Relaxed point defects in Ga4GeSb2Se (I-42m)

Each is one defect in a periodic cell, named by the atoms that it adds and removes. Nearby atoms may have rearranged, and its site needn't be the most stable one. Unless it was free, the lattice is the bulk crystal's, which may come from another functional.

Zr in place of one Ga atom (Ga23Ge6Sb12Se6Zr, charge +1), loosely relaxed in r2SCAN:
48
Lattice="2.9741 -8.9223 -5.9519 2.9741 8.9223 -5.9519 8.9223 -2.9741 5.9519" pbc="T T T"
Sb 5.974 -2.956 -8.96
Sb 5.87 2.962 -8.707
Ga 4.47 -4.373 -7.392
Ga 7.508 -1.432 -7.45
Ga 4.293 1.459 -7.251
Se 6.211 -5.831 -6.09
Ge 8.954 -2.86 -6.028
Ge 3.023 -3.029 -5.923
Se 5.93 -0.012 -5.939
Se 5.934 5.977 -5.91
Ge 2.944 8.709 -5.856
Zr 4.063 -6.93 -5.056
Ga 10.363 -1.508 -4.565
Ga 7.513 1.539 -4.564
Ga 4.389 4.376 -4.552
Ga 13.314 -4.521 -4.532
Ga 7.611 -4.263 -4.529
Ga 4.415 -1.571 -4.515
Sb 5.681 -8.703 -3.234
Sb 8.934 -5.934 -2.998
Sb 5.96 -2.981 -2.952
Sb 11.857 -2.997 -2.981
Sb 8.909 -0.02 -2.98
Sb 11.905 2.928 -2.991
Sb 5.992 2.988 -3.024
Sb 2.994 -0.017 -2.95
Ga 7.235 -7.317 -1.554
Ga 4.675 1.357 -1.471
Ga 10.489 -4.578 -1.379
Ga 1.435 -1.482 -1.43
Ga 7.412 -1.469 -1.366
Ga 10.461 1.39 -1.409
Ga 7.369 4.552 -1.422
Ga 10.48 -10.471 -1.295
Ga 4.512 -4.446 -1.319
Se 8.86 -8.887 -0.049
Ge 5.943 -5.934 -0.006
Se 8.954 -3.011 0.029
Ge 5.999 -0.049 0.032
Ge 11.839 -0.017 0.048
Se 8.873 2.926 -0.023
Ga 10.47 -7.45 1.392
Ga 7.375 -4.516 1.419
Ga 7.376 1.408 1.434
Ga 10.451 -1.451 1.469
Ga 4.46 -1.319 1.465
Sb 5.967 -2.924 3.002
Sb 8.925 -0.018 3.038

Zr in place of one Ga atom (Ga23Ge6Sb12Se6Zr, charge -1, atomic moments summing to 1.2 μB), loosely relaxed in r2SCAN:
48
Lattice="2.9741 -8.9223 -5.9519 2.9741 8.9223 -5.9519 8.9223 -2.9741 5.9519" pbc="T T T"
Sb 5.921 -2.946 -8.966
Sb 8.822 0.032 -8.948
Sb 5.951 2.907 -8.919
Ga 4.365 -4.321 -7.386
Ga 7.476 -1.549 -7.338
Ga 4.385 1.524 -7.336
Se 6.279 -5.655 -6.209
Ge 8.993 -2.913 -5.968
Se 5.891 5.937 -5.951
Ge 14.76 -3.058 -5.873
Ge 2.959 -2.981 -5.902
Se 5.927 -0.019 -5.926
Se 11.901 0.002 -5.94
Zr 4.605 -7.233 -4.941
Ga 13.323 -4.478 -4.574
Ga 7.532 1.536 -4.574
Ga 7.645 -4.272 -4.465
Ga 4.399 -1.565 -4.505
Ga 10.394 -1.518 -4.541
Ga 4.361 4.381 -4.544
Sb 8.933 -5.969 -2.951
Sb 11.873 -3.002 -2.961
Sb 8.913 -0.021 -2.976
Sb 5.986 2.97 -3.042
Sb 11.882 2.982 -2.973
Sb 8.918 5.942 -2.984
Sb 5.95 -2.988 -2.949
Sb 2.963 -0.014 -2.944
Ga 4.644 1.38 -1.463
Ga 10.453 -10.5 -1.358
Ga 7.354 -7.411 -1.422
Ga 4.48 -4.541 -1.396
Ga 10.465 -4.537 -1.352
Ga 1.376 -1.415 -1.359
Ga 7.376 -1.442 -1.362
Ga 10.461 1.416 -1.411
Ga 7.369 4.516 -1.416
Ge 5.951 -5.964 -0.041
Se 8.917 -2.989 0.029
Ge 5.93 -0.059 0.041
Ge 11.868 -0.017 -0.008
Se 8.848 2.894 -0.014
Ga 7.345 -4.547 1.406
Ga 10.476 -1.428 1.435
Ga 7.342 1.375 1.44
Ga 10.476 -7.405 1.468
Ga 4.437 -1.44 1.452
Sb 8.912 -0.03 3.008

Zr in place of one Ga atom (Ga23Ge6Sb12Se6Zr, atomic moments summing to 0.6 μB), loosely relaxed in r2SCAN:
48
Lattice="2.9741 -8.9223 -5.9519 2.9741 8.9223 -5.9519 8.9223 -2.9741 5.9519" pbc="T T T"
Sb 5.931 -2.964 -8.982
Sb 8.836 -0.018 -8.942
Sb 5.884 2.931 -8.88
Ga 4.367 -4.32 -7.414
Ga 7.455 -1.58 -7.337
Ga 4.34 1.497 -7.327
Se 6.227 -5.715 -6.201
Ge 8.977 -2.933 -5.967
Se 11.888 0.002 -5.953
Se 5.904 5.935 -5.967
Ge 14.771 -3.072 -5.904
Ge 2.963 -2.991 -5.911
Se 5.922 -0.025 -5.939
Zr 4.559 -7.252 -4.855
Ga 13.328 -4.478 -4.573
Ga 7.523 1.525 -4.582
Ga 4.375 4.373 -4.564
Ga 7.61 -4.308 -4.489
Ga 4.393 -1.567 -4.518
Ga 10.377 -1.522 -4.549
Sb 5.986 2.968 -3.052
Sb 8.928 -5.978 -2.966
Sb 5.945 -2.99 -2.96
Sb 11.854 -3.011 -2.973
Sb 2.965 -0.013 -2.957
Sb 8.902 -0.03 -2.984
Sb 11.863 2.975 -2.986
Sb 8.906 5.941 -2.992
Ga 4.647 1.373 -1.488
Ga 10.45 -10.509 -1.382
Ga 7.341 -7.41 -1.437
Ga 10.457 -4.557 -1.371
Ga 4.48 -4.54 -1.405
Ga 7.371 -1.453 -1.373
Ga 1.376 -1.429 -1.4
Ga 10.453 1.402 -1.423
Ga 7.363 4.508 -1.425
Ge 5.942 -5.963 -0.039
Se 8.914 -2.998 0.019
Ge 5.938 -0.052 0.029
Ge 11.857 -0.021 0
Se 8.862 2.905 -0.019
Ga 10.449 -7.402 1.446
Ga 7.338 -4.539 1.398
Ga 4.451 -1.448 1.421
Ga 10.455 -1.44 1.43
Ga 7.351 1.378 1.429
Sb 8.909 -0.028 3.005

Zr in place of one Ga atom (Ga23Ge6Sb12Se6Zr, charge +1), relaxed in HSE06:
48
Lattice="2.9741 -8.9223 -5.9519 2.9741 8.9223 -5.9519 8.9223 -2.9741 5.9519" pbc="T T T"
Sb 5.982 -2.959 -8.965
Sb 5.881 2.957 -8.713
Ga 4.46 -4.364 -7.399
Ga 7.502 -1.443 -7.443
Ga 4.293 1.457 -7.261
Se 6.197 -5.84 -6.099
Ge 8.954 -2.865 -6.017
Ge 3.021 -3.028 -5.917
Se 5.931 -0.006 -5.944
Se 5.937 5.984 -5.917
Ge 2.955 8.717 -5.843
Zr 4.104 -6.959 -5.022
Ga 10.37 -1.504 -4.558
Ga 7.509 1.533 -4.551
Ga 4.394 4.38 -4.558
Ga 13.312 -4.518 -4.523
Ga 7.6 -4.272 -4.523
Ga 4.418 -1.564 -4.516
Sb 5.667 -8.711 -3.229
Sb 8.939 -5.933 -3
Sb 5.955 -2.976 -2.956
Sb 11.851 -2.998 -2.981
Sb 2.995 -0.013 -2.957
Sb 8.916 -0.019 -2.979
Sb 11.896 2.933 -2.988
Sb 5.986 2.993 -3.027
Ga 7.235 -7.318 -1.561
Ga 4.672 1.355 -1.481
Ga 10.489 -4.578 -1.38
Ga 1.435 -1.473 -1.438
Ga 7.405 -1.461 -1.377
Ga 10.461 1.39 -1.409
Ga 7.364 4.548 -1.424
Ga 10.484 -10.469 -1.297
Ga 4.518 -4.448 -1.323
Se 8.864 -8.881 -0.05
Ge 5.942 -5.941 0.002
Se 8.948 -3.004 0.013
Ge 5.994 -0.045 0.036
Ge 11.841 -0.02 0.047
Se 8.873 2.929 -0.025
Ga 10.468 -7.448 1.4
Ga 7.377 -4.508 1.416
Ga 7.382 1.409 1.437
Ga 10.447 -1.454 1.465
Ga 4.456 -1.321 1.47
Sb 5.965 -2.927 3.005
Sb 8.927 -0.018 3.036

Zr in place of one Ga atom (Ga23Ge6Sb12Se6Zr, atomic moments summing to 0.6 μB), relaxed in HSE06:
48
Lattice="2.9741 -8.9223 -5.9519 2.9741 8.9223 -5.9519 8.9223 -2.9741 5.9519" pbc="T T T"
Sb 5.937 -2.958 -8.984
Sb 8.845 -0.021 -8.928
Sb 5.904 2.917 -8.893
Ga 4.36 -4.322 -7.428
Ga 7.459 -1.582 -7.337
Ga 4.347 1.502 -7.337
Se 6.195 -5.728 -6.192
Ge 8.967 -2.947 -5.954
Se 5.906 5.944 -5.966
Ge 2.961 -2.99 -5.914
Ge 14.777 -3.045 -5.899
Se 5.928 -0.019 -5.947
Zr 4.581 -7.274 -4.82
Ga 13.338 -4.468 -4.574
Ga 7.517 1.525 -4.57
Ga 4.378 4.38 -4.562
Ga 7.594 -4.328 -4.482
Ga 4.397 -1.562 -4.523
Ga 10.376 -1.522 -4.547
Sb 8.931 -5.979 -2.962
Sb 5.936 -2.992 -2.966
Sb 11.859 -3.005 -2.979
Sb 2.961 -0.019 -2.962
Sb 8.905 -0.027 -2.983
Sb 5.975 2.969 -3.043
Sb 11.866 2.974 -2.985
Sb 8.908 5.935 -2.998
Ga 4.628 1.371 -1.49
Ga 10.45 -10.509 -1.396
Ga 7.348 -7.414 -1.431
Ga 4.476 -4.541 -1.409
Ga 10.459 -4.548 -1.378
Ga 7.363 -1.452 -1.389
Ga 1.37 -1.421 -1.398
Ga 10.452 1.402 -1.421
Ga 7.359 4.508 -1.427
Se 8.922 -8.921 0.001
Ge 5.941 -5.964 -0.036
Se 8.909 -2.99 0.009
Ge 5.933 -0.049 0.026
Ge 11.86 -0.024 0.005
Se 8.862 2.911 -0.019
Ga 7.346 -4.539 1.398
Ga 4.455 -1.448 1.429
Ga 10.454 -1.445 1.433
Ga 7.351 1.383 1.425
Ga 10.457 -7.407 1.453
Sb 8.905 -0.026 2.993

Zr in place of one Ga atom (Ga23Ge6Sb12Se6Zr, charge -1, atomic moments summing to 1.1 μB), relaxed in HSE06:
48
Lattice="2.9741 -8.9223 -5.9519 2.9741 8.9223 -5.9519 8.9223 -2.9741 5.9519" pbc="T T T"
Sb 5.937 -2.945 -8.968
Sb 8.817 0.035 -8.946
Sb 5.965 2.888 -8.924
Ga 4.364 -4.314 -7.399
Ga 7.479 -1.547 -7.339
Ga 4.382 1.53 -7.344
Se 6.255 -5.665 -6.205
Ge 8.986 -2.924 -5.959
Se 5.894 5.95 -5.951
Ge 2.958 -2.982 -5.897
Ge 14.774 -3.04 -5.867
Se 5.929 -0.009 -5.932
Zr 4.617 -7.239 -4.916
Ga 13.336 -4.466 -4.563
Ga 7.528 1.536 -4.563
Ga 7.629 -4.285 -4.459
Ga 4.404 -1.558 -4.507
Ga 10.397 -1.513 -4.545
Ga 4.367 4.386 -4.548
Sb 8.935 -5.968 -2.952
Sb 5.941 -2.99 -2.951
Sb 11.873 -2.993 -2.966
Sb 8.914 -0.023 -2.977
Sb 5.974 2.971 -3.036
Sb 11.883 2.979 -2.977
Sb 2.959 -0.02 -2.945
Ga 4.629 1.378 -1.463
Ga 10.458 -10.506 -1.367
Ga 7.354 -7.416 -1.427
Ga 4.473 -4.548 -1.402
Ga 10.468 -4.534 -1.361
Ga 1.37 -1.413 -1.361
Ga 7.371 -1.444 -1.373
Ga 10.458 1.413 -1.414
Ga 7.366 4.514 -1.422
Se 8.939 -8.921 0.007
Ge 5.949 -5.968 -0.042
Se 8.915 -2.988 0.021
Ge 5.931 -0.056 0.043
Ge 11.863 -0.021 0.002
Se 8.856 2.904 -0.012
Ga 7.348 -4.549 1.406
Ga 10.47 -1.434 1.447
Ga 7.35 1.383 1.439
Ga 10.482 -7.416 1.479
Ga 4.438 -1.436 1.46
Sb 5.944 -2.983 2.961
Sb 8.91 -0.026 3.008

Zn in place of one Ga atom (Ga23Ge6Sb12Se6Zn, atomic moments summing to 0.6 μB), relaxed in r2SCAN:
48
Lattice="2.9741 -8.9223 -5.9519 2.9741 8.9223 -5.9519 8.9223 -2.9741 5.9519" pbc="T T T"
Sb 5.94 -2.964 -8.938
Sb 8.893 0.027 -8.918
Sb 5.965 2.943 -8.912
Ga 4.426 -4.41 -7.36
Ga 7.502 -1.553 -7.362
Ga 4.394 1.544 -7.358
Se 5.973 -5.925 -5.967
Ge 2.995 -2.976 -5.959
Se 5.933 5.961 -5.952
Ge 2.995 -8.89 -5.904
Ge 8.932 -2.973 -5.945
Se 5.945 -0.002 -5.949
Se 11.908 -0.01 -5.944
Zn 4.435 -7.462 -4.609
Ga 7.496 -4.404 -4.558
Ga 13.449 -4.392 -4.578
Ga 7.499 1.551 -4.559
Ga 4.396 -1.548 -4.537
Ga 10.355 -1.548 -4.545
Ga 4.393 4.405 -4.549
Sb 8.914 -5.953 -2.976
Sb 5.946 -2.983 -2.98
Sb 11.897 -2.985 -2.978
Sb 2.97 0.002 -2.965
Sb 8.913 -0.008 -2.982
Sb 5.949 2.974 -2.995
Sb 11.896 2.962 -2.969
Sb 8.912 5.944 -2.979
Ga 10.478 -10.5 -1.403
Ga 7.381 -7.403 -1.405
Ga 4.501 -4.522 -1.409
Ga 10.471 -4.536 -1.411
Ga 1.395 -1.411 -1.398
Ga 7.36 -1.432 -1.406
Ga 4.517 1.448 -1.408
Ga 10.452 1.416 -1.404
Ga 7.364 4.513 -1.408
Ge 5.954 -5.953 -0.016
Se 8.923 -2.976 -0.004
Ge 5.946 0.011 -0.005
Ge 11.889 0 0.006
Se 8.912 2.968 -0.004
Ga 10.5 -7.386 1.398
Ga 7.367 -4.532 1.381
Ga 4.503 -1.4 1.398
Ga 10.467 -1.426 1.416
Ga 7.368 1.419 1.415
Sb 8.922 -0.004 2.985

One interstitial H atom (Ga24Ge6HSb12Se6, charge +1), loosely relaxed in r2SCAN:
49
Lattice="2.9741 -8.9223 -5.9519 2.9741 8.9223 -5.9519 8.9223 -2.9741 5.9519" pbc="T T T"
Sb 5.963 -3.039 -8.891
Sb 8.926 -0.036 -8.923
Sb 5.938 2.946 -8.927
Ga 4.406 -4.418 -7.298
Ga 7.488 -1.563 -7.344
Ga 4.4 1.516 -7.347
Ge 8.903 -2.998 -5.951
Se 5.949 -0.019 -5.951
Ge 8.929 2.94 -5.95
Se 5.959 5.87 -5.96
Se 5.949 -5.98 -5.938
Ge 2.977 -2.972 -5.942
Se 11.866 0.012 -5.939
Ge 2.972 2.931 -5.943
Ge 3.174 8.671 -5.774
Ga 4.435 -7.485 -4.507
Ga 13.411 -4.507 -4.483
Ga 7.482 -4.415 -4.533
Ga 4.4 -1.555 -4.536
Ga 10.328 -1.605 -4.534
Ga 7.509 1.509 -4.541
Ga 4.395 4.343 -4.529
Sb 8.917 -5.967 -2.984
Sb 5.935 -2.993 -2.979
Sb 11.903 -3 -2.981
Sb 2.969 -0.024 -2.969
Sb 8.923 -0.042 -2.975
Sb 5.953 2.926 -2.98
Sb 11.881 2.936 -2.976
Sb 8.846 5.872 -3.043
Ga 10.16 -10.192 -1.704
Ga 7.362 -7.385 -1.417
Ga 4.544 -4.572 -1.413
Ga 10.471 -4.552 -1.415
Ga 1.506 -1.554 -1.43
Ga 7.359 -1.452 -1.407
Ga 4.523 1.393 -1.399
Ga 10.471 1.372 -1.401
Ga 7.335 4.487 -1.387
H 11.131 -11.28 -0.783
Se 8.919 -3 -0.009
Ge 5.948 -0.026 -0.001
Se 8.92 2.954 -0.023
Ga 10.496 -7.367 1.424
Ga 7.404 -4.551 1.382
Ga 4.483 -1.452 1.363
Ga 10.459 -1.484 1.396
Ga 7.361 1.438 1.376
Sb 8.968 0.051 2.925

One interstitial H atom (Ga24Ge6HSb12Se6, charge -1), loosely relaxed in r2SCAN:
49
Lattice="2.9741 -8.9223 -5.9519 2.9741 8.9223 -5.9519 8.9223 -2.9741 5.9519" pbc="T T T"
Sb 5.982 -2.902 -8.983
Sb 8.931 0.003 -8.911
Sb 5.975 2.953 -8.917
Ga 4.056 -4.054 -7.672
Ga 7.52 -1.557 -7.343
Ga 4.404 1.566 -7.339
Se 5.98 -5.969 -5.96
Se 5.933 5.932 -5.956
Ge 8.923 -2.995 -5.933
Se 5.953 -0.004 -5.941
Se 11.892 -0.001 -5.94
Ge 8.927 2.99 -5.917
Ge 2.983 -2.98 -5.79
Ga 4.471 -7.469 -4.574
Ga 7.476 -4.46 -4.573
Ga 13.521 -4.3 -4.599
Ga 4.441 -1.539 -4.494
Ga 10.319 -1.541 -4.527
Ga 7.493 1.556 -4.513
Ga 4.382 4.377 -4.534
Sb 8.898 -6.016 -3.023
Sb 5.982 -2.997 -2.979
Sb 11.95 -2.925 -3.025
Sb 2.982 0.019 -3.002
Sb 5.926 2.964 -2.951
Sb 11.873 2.987 -2.97
Sb 8.917 5.94 -2.963
Sb 8.899 -0.004 -2.943
H 11.933 -5.951 -2.699
Ga 10.883 -4.931 -1.769
Ga 10.483 -10.453 -1.433
Ga 7.366 -7.36 -1.38
Ga 4.535 -4.525 -1.4
Ga 7.379 -1.475 -1.355
Ga 1.447 -1.416 -1.438
Ga 4.479 1.429 -1.358
Ga 10.452 1.446 -1.385
Ga 7.378 4.511 -1.39
Ge 5.9 -0.054 -0.057
Ge 0.063 0.061 -0.06
Se 8.884 -2.956 -0.009
Ge 11.87 -0.008 0.009
Se 8.914 2.987 0.019
Ga 7.293 1.35 1.345
Ga 7.4 -4.46 1.388
Ga 10.412 -1.478 1.362
Ga 4.512 -1.439 1.418
Ga 10.45 -7.402 1.47
Sb 8.877 -0.018 2.892

One interstitial Cu atom (CuGa24Ge6Sb12Se6, charge -1), loosely relaxed in r2SCAN:
49
Lattice="2.9741 -8.9223 -5.9519 2.9741 8.9223 -5.9519 8.9223 -2.9741 5.9519" pbc="T T T"
Sb 5.892 -3.009 -8.94
Sb 8.931 -0.034 -8.906
Ga 7.48 -1.594 -7.377
Ga 4.388 1.523 -7.424
Ga 4.605 -4.506 -7.122
Ge 8.885 -3.024 -5.954
Se 5.959 0.004 -6.001
Se 11.881 -0.032 -5.959
Se 6.13 -6.156 -5.838
Ga 13.456 -4.389 -4.609
Ga 4.382 -1.563 -4.615
Ga 10.332 -1.613 -4.561
Ga 7.506 1.552 -4.593
Ga 4.364 4.387 -4.58
Ga 4.424 -7.561 -4.537
Ga 7.558 -4.46 -4.47
Sb 2.976 -5.955 -3.038
Sb 11.858 -3.064 -2.974
Sb 5.948 -2.968 -3.024
Sb 2.983 0.021 -3.041
Sb 8.913 -0.017 -3.021
Sb 5.94 2.965 -3.024
Sb 8.904 5.972 -2.967
Sb 9.036 -5.926 -2.899
Cu 11.918 -5.932 -2.689
Ga 4.52 -4.521 -1.45
Ga 1.441 -1.411 -1.464
Ga 10.49 1.421 -1.484
Ga 10.493 -10.425 -1.442
Ga 7.403 -7.37 -1.423
Ga 7.316 -1.38 -1.434
Ga 4.569 1.374 -1.433
Ga 7.347 4.524 -1.433
Ga 10.356 -4.351 -1.144
Ge 11.916 -5.955 -0.132
Ge 11.885 -0.015 -0.057
Se 8.916 2.967 -0.076
Ge 5.954 -5.935 -0.041
Se 2.958 -2.978 -0.036
Ge 5.932 -0.015 -0.021
Se 8.722 -2.773 0.102
Ga 10.493 -7.371 1.312
Ga 7.323 -4.489 1.41
Ga 4.509 -1.429 1.38
Ga 10.435 -1.339 1.435
Ga 7.359 1.411 1.385
Sb 8.944 -5.933 2.897
Sb 8.973 0.125 3.03
Ge 8.943 -2.96 5.889

One interstitial Ag atom (AgGa24Ge6Sb12Se6, charge +1), relaxed in r2SCAN:
49
Lattice="2.9741 -8.9223 -5.9519 2.9741 8.9223 -5.9519 8.9223 -2.9741 5.9519" pbc="T T T"
Sb 8.861 -0.064 -8.963
Sb 5.949 -2.997 -8.936
Sb 5.943 2.929 -8.938
Ga 4.415 -4.396 -7.338
Ga 7.472 -1.591 -7.329
Ga 4.402 1.519 -7.349
Se 5.955 -5.965 -5.953
Se 5.904 5.871 -6.019
Ge 2.997 -2.994 -5.925
Ge 8.924 -2.993 -5.942
Se 5.946 -0.022 -5.949
Se 11.9 -0.034 -5.874
Ge 8.89 2.971 -5.94
Ge 3.013 8.861 -5.945
Ga 4.401 -7.489 -4.575
Ga 7.479 -4.417 -4.554
Ga 13.442 -4.414 -4.531
Ga 4.419 -1.564 -4.532
Ga 10.334 -1.591 -4.511
Ga 7.49 1.51 -4.537
Ga 4.383 4.357 -4.537
Sb 8.957 -5.934 -2.994
Sb 5.957 -2.994 -2.97
Sb 11.9 -3.002 -2.967
Sb 2.989 -0.025 -2.974
Sb 8.912 -0.029 -2.968
Sb 11.891 2.942 -2.994
Sb 5.948 2.951 -2.984
Sb 8.893 5.881 -3.022
Ag 8.907 -8.958 -2.919
Ga 10.52 -10.537 -1.388
Ga 7.329 -7.379 -1.379
Ga 4.521 -4.567 -1.449
Ga 10.504 -4.554 -1.378
Ga 1.42 -1.462 -1.447
Ga 7.383 -1.463 -1.386
Ga 4.525 1.412 -1.401
Ga 10.483 1.387 -1.424
Ga 7.346 4.507 -1.406
Se 8.956 2.988 -0.051
Se 8.935 -3.005 0.001
Ge 5.946 -0.027 0.002
Ge 11.899 -0.026 -0.009
Ga 4.423 -1.537 1.305
Ga 7.463 1.477 1.331
Ga 10.493 -7.388 1.428
Ga 7.41 -4.553 1.374
Ga 10.493 -1.473 1.39
Sb 8.985 0.005 2.95

One interstitial C atom (CGa24Ge6Sb12Se6, charge +2), loosely relaxed in r2SCAN:
49
Lattice="2.9741 -8.9223 -5.9519 2.9741 8.9223 -5.9519 8.9223 -2.9741 5.9519" pbc="T T T"
Sb 5.612 -2.914 -8.936
Sb 8.849 -0.207 -8.853
C 3.993 -4.002 -7.777
Ga 4.36 1.624 -7.478
Ga 7.295 -1.647 -7.278
Ga 5.069 -4.987 -6.531
Ge 8.866 -2.984 -5.964
Se 5.895 0.091 -6.028
Se 5.868 5.975 -5.968
Se 6.414 -6.541 -5.605
Ga 4.422 -1.595 -4.76
Ga 13.276 -4.31 -4.695
Ga 10.227 -1.439 -4.615
Ga 7.428 1.665 -4.622
Ga 4.229 4.436 -4.545
Ga 4.31 -7.736 -4.415
Ga 7.634 -4.367 -4.377
Sb 2.993 -5.908 -3.097
Sb 11.798 -2.852 -3.097
Sb 2.975 -0.078 -3.121
Sb 8.828 0.102 -3.053
Sb 5.912 -2.933 -3.034
Sb 5.897 3.094 -3.043
Sb 8.944 -5.996 -2.902
Ga 4.736 1.208 -1.668
Ga 10.469 1.476 -1.561
Ga 4.479 -4.48 -1.455
Ga 10.398 -4.349 -1.488
Ga 1.415 -1.432 -1.479
Ga 7.414 -1.426 -1.451
Ga 7.362 4.633 -1.482
Ga 10.49 -10.344 -1.428
Ga 7.271 -7.418 -1.435
Ge 11.871 -5.903 -0.351
Se 8.859 -8.902 -0.06
Ge 5.924 -5.891 -0.073
Ge 11.863 0.077 -0.119
Se 8.872 3.032 -0.141
Se 8.928 -2.891 -0.005
Ge 5.997 -0.055 -0.023
Ga 10.52 -7.376 1.19
Ga 7.387 -4.505 1.337
Ga 7.343 1.536 1.281
Ga 4.486 -1.441 1.357
Ga 10.539 -1.3 1.405
Sb 8.994 -5.937 2.817
Sb 6.016 -2.906 2.908
Sb 8.943 0.276 2.978
Ge 8.898 -2.975 5.855

One interstitial C atom (CGa24Ge6Sb12Se6, charge +4), loosely relaxed in r2SCAN:
49
Lattice="2.9741 -8.9223 -5.9519 2.9741 8.9223 -5.9519 8.9223 -2.9741 5.9519" pbc="T T T"
Sb 5.93 -2.837 -8.954
Sb 5.891 2.982 -8.83
Ga 7.506 -1.46 -7.274
Ga 4.361 1.495 -7.295
Ga 4.527 -4.243 -7.217
Se 5.936 -5.911 -5.962
Ge 3.066 -8.839 -5.937
Ge 8.915 -2.928 -5.937
Se 5.883 -0.008 -5.892
Ge 8.885 2.905 -5.944
Ge 3.087 3.233 -5.819
Ga 7.523 -4.429 -4.575
Ga 13.417 -4.259 -4.566
Ga 4.406 -1.635 -4.56
Ga 4.391 -7.417 -4.474
Ga 10.349 -1.503 -4.542
Ga 7.472 1.533 -4.526
Ga 4.608 4.706 -4.451
Sb 5.929 -8.888 -2.971
Sb 8.89 -6.046 -3.045
Sb 5.933 -3.075 -3.025
Sb 2.989 -0.086 -2.975
Sb 5.989 3.07 -3.003
Sb 11.832 -2.952 -2.933
Sb 8.882 -0.02 -2.94
Sb 11.863 2.928 -2.884
Ga 10.462 -4.678 -1.513
Ga 7.268 -1.468 -1.488
Ga 4.484 1.542 -1.484
Ga 7.402 4.72 -1.461
Ga 10.52 -10.485 -1.394
Ga 7.381 -7.388 -1.365
Ga 4.533 -4.548 -1.376
Ga 1.408 -1.442 -1.367
Ga 10.232 1.534 -1.352
Se 8.733 -3.251 -0.203
Ge 5.891 0.028 -0.133
Se 8.954 -8.926 -0.033
Ge 11.795 -5.989 0.04
Se 3.058 -2.88 -0.016
Se 8.869 3.144 -0.003
Ga 10.316 -2.106 1.186
C 10.487 -0.148 1.156
Ga 7.315 1.505 1.203
Ga 4.518 -1.299 1.388
Ga 10.417 -7.422 1.475
Ga 7.296 -4.641 1.455
Sb 9.169 0.322 2.7
Sb 6.017 -2.853 2.859

One interstitial C atom (CGa24Ge6Sb12Se6), loosely relaxed in r2SCAN:
49
Lattice="2.9741 -8.9223 -5.9519 2.9741 8.9223 -5.9519 8.9223 -2.9741 5.9519" pbc="T T T"
Sb 5.918 -2.994 -8.978
Sb 8.92 -0.005 -8.919
Sb 5.984 2.955 -8.896
Ga 4.35 -4.434 -7.383
Ga 7.534 -1.644 -7.395
Ga 4.676 1.282 -7.322
Se 5.929 -5.926 -5.978
Ge 3.719 2.999 -5.951
Ge 2.967 -8.858 -5.936
Ge 8.923 -2.971 -5.916
Se 6.055 -0.19 -5.909
Se 11.841 0.005 -5.9
Ge 8.868 2.944 -5.883
Ga 4.682 4.753 -4.627
Ga 4.431 -7.473 -4.544
Ga 7.445 -4.368 -4.548
Ga 13.436 -4.303 -4.486
Ga 4.292 -1.572 -4.55
Ga 10.331 -1.531 -4.485
Ga 7.447 1.513 -4.506
Sb 2.866 0.152 -3.176
Sb 8.822 -5.938 -2.963
Sb 5.87 -2.967 -2.997
Sb 5.932 3.052 -3.008
Sb 8.908 5.979 -2.952
Sb 11.856 -2.964 -2.872
Sb 8.872 -0.008 -2.936
Sb 11.836 2.845 -2.764
Ga 1.387 -1.297 -1.492
Ga 4.459 1.464 -1.493
Ga 10.419 -10.436 -1.354
Ga 7.307 -7.372 -1.358
Ga 10.393 -4.578 -1.375
Ga 4.538 -4.51 -1.363
Ga 7.297 -1.448 -1.415
Ga 7.34 4.579 -1.385
Ga 10.178 1.404 -1.143
Se 3.146 -2.707 -0.092
Ge 5.961 0.106 -0.062
Ge 11.824 -6.012 0.014
Se 8.734 -3.134 -0.006
C 10.796 0.016 0.045
Se 8.818 3.133 0.088
Ga 10.126 -1.387 1.202
Ga 4.634 -1.285 1.429
Ga 7.317 1.523 1.402
Ga 10.411 -7.408 1.5
Ga 7.31 -4.653 1.562
Sb 8.801 0.024 2.964

One interstitial C atom (CGa24Ge6Sb12Se6, charge +1, atomic moments summing to 0.5 μB), relaxed in r2SCAN:
49
Lattice="2.9741 -8.9223 -5.9519 2.9741 8.9223 -5.9519 8.9223 -2.9741 5.9519" pbc="T T T"
Sb 5.917 -2.972 -8.931
Ga 4.681 1.319 -7.457
Ga 4.351 -4.412 -7.353
Ga 7.535 -1.596 -7.377
Se 5.93 -5.914 -5.977
Ge 3.732 3.007 -5.964
Ge 2.971 -8.875 -5.936
Ge 8.915 -2.972 -5.923
Se 6.022 -0.103 -5.928
Se 11.853 0.009 -5.912
Ge 8.901 2.961 -5.908
Ga 4.457 -7.49 -4.568
Ga 4.289 -1.528 -4.551
Ga 7.427 -4.346 -4.541
Ga 13.449 -4.338 -4.511
Ga 10.345 -1.539 -4.518
Ga 7.468 1.543 -4.538
Ga 4.68 4.699 -4.48
Sb 2.85 0.143 -3.133
Sb 5.96 -8.923 -2.97
Sb 3.055 -5.942 -3.005
Sb 8.822 -5.903 -2.965
Sb 5.85 -2.943 -2.996
Sb 8.834 -0.05 -2.988
Sb 5.968 2.999 -2.952
Sb 11.859 -2.98 -2.921
Sb 8.914 5.956 -2.944
Sb 11.843 2.828 -2.795
Ga 1.367 -1.337 -1.474
Ga 4.44 1.449 -1.455
Ga 7.333 -7.368 -1.374
Ga 10.403 -4.55 -1.377
Ga 4.539 -4.509 -1.364
Ga 7.281 -1.446 -1.403
Ga 7.364 4.559 -1.362
Ga 10.417 -10.455 -1.345
Ga 10.156 1.356 -1.241
Ge 11.83 -5.972 0.015
Se 8.775 -3.065 0.002
Se 3.083 -2.797 -0.048
C 10.797 0.004 0.044
Ge 5.931 0.078 -0.036
Se 8.855 3.06 0.075
Ga 10.107 -1.353 1.301
Ga 4.606 -1.341 1.437
Ga 7.281 1.519 1.411
Ga 10.424 -7.399 1.464
Ga 7.328 -4.635 1.55
Sb 8.765 0.067 3.013
